Relaxed structures: C2/m MgV2O6(001) on Pm-3m SrTiO3(110)

4 cells of MgV2O6(001) on 3 of SrTiO3(110), with [010] along [1-11]; the film is strained by +3.4% and −2.6% in the plane and +0.7% along its normal. The learned potential PET-MAD placed the film on the substrate, for up to three pairs of terminations. DFT then relaxed up to 6 Å on each side of the interface, with the rest of the substrate held and the rest of the film rigid, and the same atoms of each slab alone.

The interface (12 Mg, 135 O, 21 Sr, 21 Ti and 24 V atoms), relaxed in r2SCAN+rVV10:
213
Lattice="3.902 5.5182 0 -7.804 5.5182 0 0 0 51.2" pbc="T T F"
O -5.85 4.438 6.718
O -1.948 4.438 6.718
O 1.954 4.438 6.718
O 0.002 2.602 7.624
O -3.9 8.12 7.624
O 0.002 8.12 7.624
Ti -1.95 3.034 7.747
Ti 1.952 3.034 7.747
Ti -1.95 8.552 7.747
Sr 0.002 0.075 7.8
Sr -3.901 5.593 7.8
Sr 0.001 5.593 7.8
O -5.852 6.721 9.037
O -1.95 6.721 9.037
O 1.952 6.721 9.037
O -1.952 3.964 9.297
O 1.951 3.964 9.297
O -1.952 9.482 9.297
O -3.902 5.501 10.532
O 0 5.502 10.532
Ti -5.851 5.583 10.524
Ti -1.949 5.583 10.524
Ti 1.953 5.583 10.524
O -3.902 11.02 10.532
Sr -3.901 2.793 10.57
Sr 0.001 2.793 10.57
Sr -3.901 8.312 10.57
O -1.951 1.38 11.917
O -5.853 4.139 11.917
O -1.951 4.139 11.917
O 1.951 4.139 11.917
O -5.853 6.898 11.917
O -1.951 6.898 11.917
Sr 0 0 13.297
O -3.902 2.759 13.297
Ti -1.951 2.759 13.297
O 0 2.759 13.297
Ti 1.951 2.759 13.297
Sr -3.902 5.518 13.297
Sr 0 5.518 13.297
O -3.902 8.277 13.297
Ti -1.951 8.277 13.297
O -1.951 1.38 14.676
O -5.853 4.139 14.676
O -1.951 4.139 14.676
O 1.951 4.139 14.676
O -5.853 6.898 14.676
O -1.951 6.898 14.676
O 0 0 16.056
Sr -3.902 2.759 16.056
Sr 0 2.759 16.056
Ti -5.853 5.518 16.056
O -3.902 5.518 16.056
Ti -1.951 5.518 16.056
O 0 5.518 16.056
Ti 1.951 5.518 16.056
Sr -3.902 8.277 16.056
O -1.951 1.38 17.435
O -5.853 4.139 17.435
O -1.951 4.139 17.435
O 1.951 4.139 17.435
O -5.853 6.898 17.435
O -1.951 6.898 17.435
Sr 0 0 18.815
O -3.902 2.759 18.815
Ti -1.951 2.759 18.815
O 0 2.759 18.815
Ti 1.951 2.759 18.815
Sr -3.902 5.518 18.815
Sr 0 5.518 18.815
O -3.902 8.277 18.815
Ti -1.951 8.277 18.815
O -1.938 4.146 20.133
O -5.86 4.199 20.091
O 1.967 4.16 20.174
O -1.944 6.929 20.249
O -1.938 1.394 20.265
O -5.873 6.942 20.259
Sr -3.9 2.769 21.504
Sr -0.02 2.751 21.54
O -3.901 5.486 21.513
Ti -5.851 5.537 21.581
O 0.017 5.491 21.558
Ti 1.946 5.516 21.566
Ti -1.992 5.556 21.596
Sr -3.936 8.263 21.576
O -3.903 11.003 21.602
O -1.959 9.418 22.656
O -1.938 3.922 22.786
O 1.906 3.963 22.905
O -5.798 6.679 23.109
O -1.958 6.676 23.07
O 1.979 6.71 23.14
Sr 0.032 5.489 24.163
O 0.003 8.106 24.222
Ti -1.911 8.539 24.237
Ti -2.045 2.858 24.278
Sr 3.827 5.441 24.336
O -0.035 2.595 24.366
Ti 1.823 2.774 24.367
O -3.786 8.242 24.373
Sr -3.84 5.782 24.603
O -5.7 4.46 25.223
O -1.891 4.527 25.27
O 2.076 4.035 25.613
O -5.597 7.06 26.165
O -2.28 2.518 26.381
O -0.373 5.853 26.584
O -3.667 10.221 26.786
V -1.316 4.227 27.024
V -4.478 8.591 26.967
V -6.139 5.652 27.226
O -3.148 7.605 27.236
V 0.744 6.904 27.406
O -0.061 3.355 27.59
O -4.846 4.79 27.716
O 1.925 5.949 27.968
O -2.2 4.816 28.321
O -5.117 8.802 28.473
O -6.829 6.315 28.623
O -0.163 7.655 28.626
Mg -2.097 6.907 29.137
Mg 0.884 2.737 29.325
Mg -3.948 4.081 29.352
Mg 3.062 5.492 29.426
O -3.891 6.16 30.019
O -2.035 8.889 30.012
O -0.974 2.013 30.061
O 0.984 4.684 30.082
O -1.076 6.16 30.899
O -3.02 3.453 31.031
O -5.936 7.572 31.022
O -4.001 10.323 31.09
V 0.218 5.268 31.434
V -4.638 6.642 31.444
V -1.721 2.51 31.474
V -2.68 9.383 31.47
O -0.544 3.742 32.083
O -5.421 5.122 32.083
O 1.407 6.501 32.083
O -3.47 7.881 32.083
O -0.246 1.477 32.741
O 1.705 4.236 32.741
O -3.172 5.615 32.741
O -1.222 8.375 32.741
V 0.935 2.709 33.353
V -3.942 4.089 33.353
V 2.886 5.468 33.353
V -1.992 6.848 33.353
O -2.663 3.113 33.781
O -0.712 5.872 33.781
O -5.59 7.251 33.781
O -3.639 10.01 33.781
O 0.235 3.241 34.786
O -4.643 4.621 34.786
O 2.186 6 34.786
O -2.692 7.38 34.786
Mg -1.71 2.506 35.472
Mg 0.241 5.265 35.472
Mg -4.637 6.644 35.472
Mg -2.686 9.403 35.472
O -1.708 4.529 36.155
O -6.585 5.909 36.155
O 0.243 7.288 36.155
O -4.634 8.668 36.155
O -0.762 1.898 37.166
O 1.189 4.657 37.166
O -3.688 6.036 37.166
O -1.737 8.795 37.166
V 0.519 0.919 37.588
V 2.47 3.678 37.588
V -2.408 5.058 37.588
V -0.457 7.817 37.588
O -3.177 3.534 38.201
O -1.226 6.294 38.201
O -6.103 7.673 38.201
O -4.152 10.432 38.201
O -0.928 4.028 38.859
O -5.805 5.408 38.859
O 1.023 6.787 38.859
O -3.854 8.167 38.859
V -1.71 2.51 39.488
V 0.241 5.27 39.488
V -4.637 6.649 39.488
V -2.686 9.408 39.488
O -0.409 1.586 39.941
O 1.542 4.345 39.941
O -3.335 5.724 39.941
O -1.384 8.484 39.941
O -2.44 3.028 40.896
O -0.489 5.787 40.896
O -5.367 7.167 40.896
O -3.416 9.926 40.896
Mg 0.528 0.926 41.631
Mg 2.479 3.685 41.631
Mg -2.398 5.065 41.631
Mg -0.448 7.824 41.631
O 0.647 2.913 42.427
O -4.23 4.293 42.427
O 2.598 5.673 42.427
O -2.279 7.052 42.427
O -1.413 4.37 43.259
O -6.291 5.749 43.259
O 0.538 7.129 43.259
O -4.34 8.508 43.259
V -0.157 3.484 43.783
V -5.035 4.864 43.783
V 1.794 6.243 43.783
V -3.084 7.623 43.783
O -0.941 1.969 44.484
O 1.01 4.728 44.484
O -3.867 6.108 44.484
O -1.916 8.867 44.484

The strained slab of C2/m MgV2O6(001) alone (12 Mg, 72 O and 24 V atoms), relaxed in r2SCAN+rVV10:
108
Lattice="3.902 5.5182 0 -7.804 5.5182 0 0 0 32" pbc="T T F"
O -2.483 3.072 6.996
O -0.532 5.831 6.996
O -5.409 7.21 6.996
O -3.458 9.969 6.996
V -1.308 4.31 7.692
V -6.186 5.69 7.692
V 0.643 7.069 7.692
V -4.235 8.449 7.692
O -0.049 3.42 8.207
O -4.927 4.8 8.207
O 1.902 6.179 8.207
O -2.976 7.559 8.207
O -2.099 4.869 9.06
O -6.976 6.249 9.06
O -0.148 7.628 9.06
O -5.025 9.008 9.06
Mg 0.929 2.727 9.845
Mg -3.949 4.107 9.845
Mg 2.88 5.486 9.845
Mg -1.997 6.866 9.845
O -0.979 2.006 10.575
O 0.972 4.765 10.575
O -3.905 6.145 10.575
O -1.954 8.904 10.575
O -3.014 3.451 11.535
O -1.063 6.21 11.535
O -5.941 7.59 11.535
O -3.99 10.349 11.535
V -1.711 2.524 11.984
V 0.24 5.283 11.984
V -4.638 6.663 11.984
V -2.687 9.422 11.984
O -0.538 3.764 12.612
O -5.415 5.144 12.612
O 1.413 6.523 12.612
O -3.464 7.903 12.612
O -0.24 1.499 13.269
O 1.711 4.258 13.269
O -3.166 5.638 13.269
O -1.216 8.397 13.269
V 0.941 2.732 13.882
V -3.937 4.111 13.882
V 2.892 5.491 13.882
V -1.985 6.87 13.882
O -2.657 3.135 14.309
O -0.706 5.894 14.309
O -5.584 7.274 14.309
O -3.633 10.033 14.309
O 0.241 3.263 15.315
O -4.637 4.643 15.315
O 2.192 6.022 15.315
O -2.686 7.402 15.315
Mg -1.704 2.528 16
Mg 0.247 5.287 16
Mg -4.631 6.667 16
Mg -2.68 9.426 16
O -1.702 4.551 16.684
O -6.579 5.931 16.684
O 0.249 7.31 16.684
O -4.628 8.69 16.684
O -0.756 1.92 17.695
O 1.195 4.679 17.695
O -3.682 6.059 17.695
O -1.731 8.818 17.695
V 0.525 0.941 18.117
V 2.476 3.7 18.117
V -2.402 5.08 18.117
V -0.451 7.839 18.117
O -3.171 3.557 18.73
O -1.22 6.316 18.73
O -6.097 7.695 18.73
O -4.146 10.454 18.73
O -0.922 4.05 19.388
O -5.799 5.43 19.388
O 1.029 6.809 19.388
O -3.848 8.189 19.388
V -1.704 2.533 20.016
V 0.247 5.292 20.016
V -4.631 6.671 20.016
V -2.68 9.431 20.016
O -0.403 1.608 20.47
O 1.548 4.367 20.47
O -3.329 5.747 20.47
O -1.378 8.506 20.47
O -2.434 3.05 21.424
O -0.483 5.809 21.424
O -5.361 7.189 21.424
O -3.41 9.948 21.424
Mg 0.534 0.948 22.16
Mg 2.485 3.708 22.16
Mg -2.393 5.087 22.16
Mg -0.441 7.846 22.16
O 0.653 2.936 22.955
O -4.224 4.315 22.955
O 2.604 5.695 22.955
O -2.273 7.074 22.955
O -1.407 4.392 23.787
O -6.285 5.771 23.787
O 0.544 7.151 23.787
O -4.334 8.53 23.787
V -0.151 3.506 24.312
V -5.029 4.886 24.312
V 1.8 6.265 24.312
V -3.078 7.645 24.312
O -0.935 1.991 25.012
O 1.016 4.75 25.012
O -3.861 6.13 25.012
O -1.91 8.889 25.012
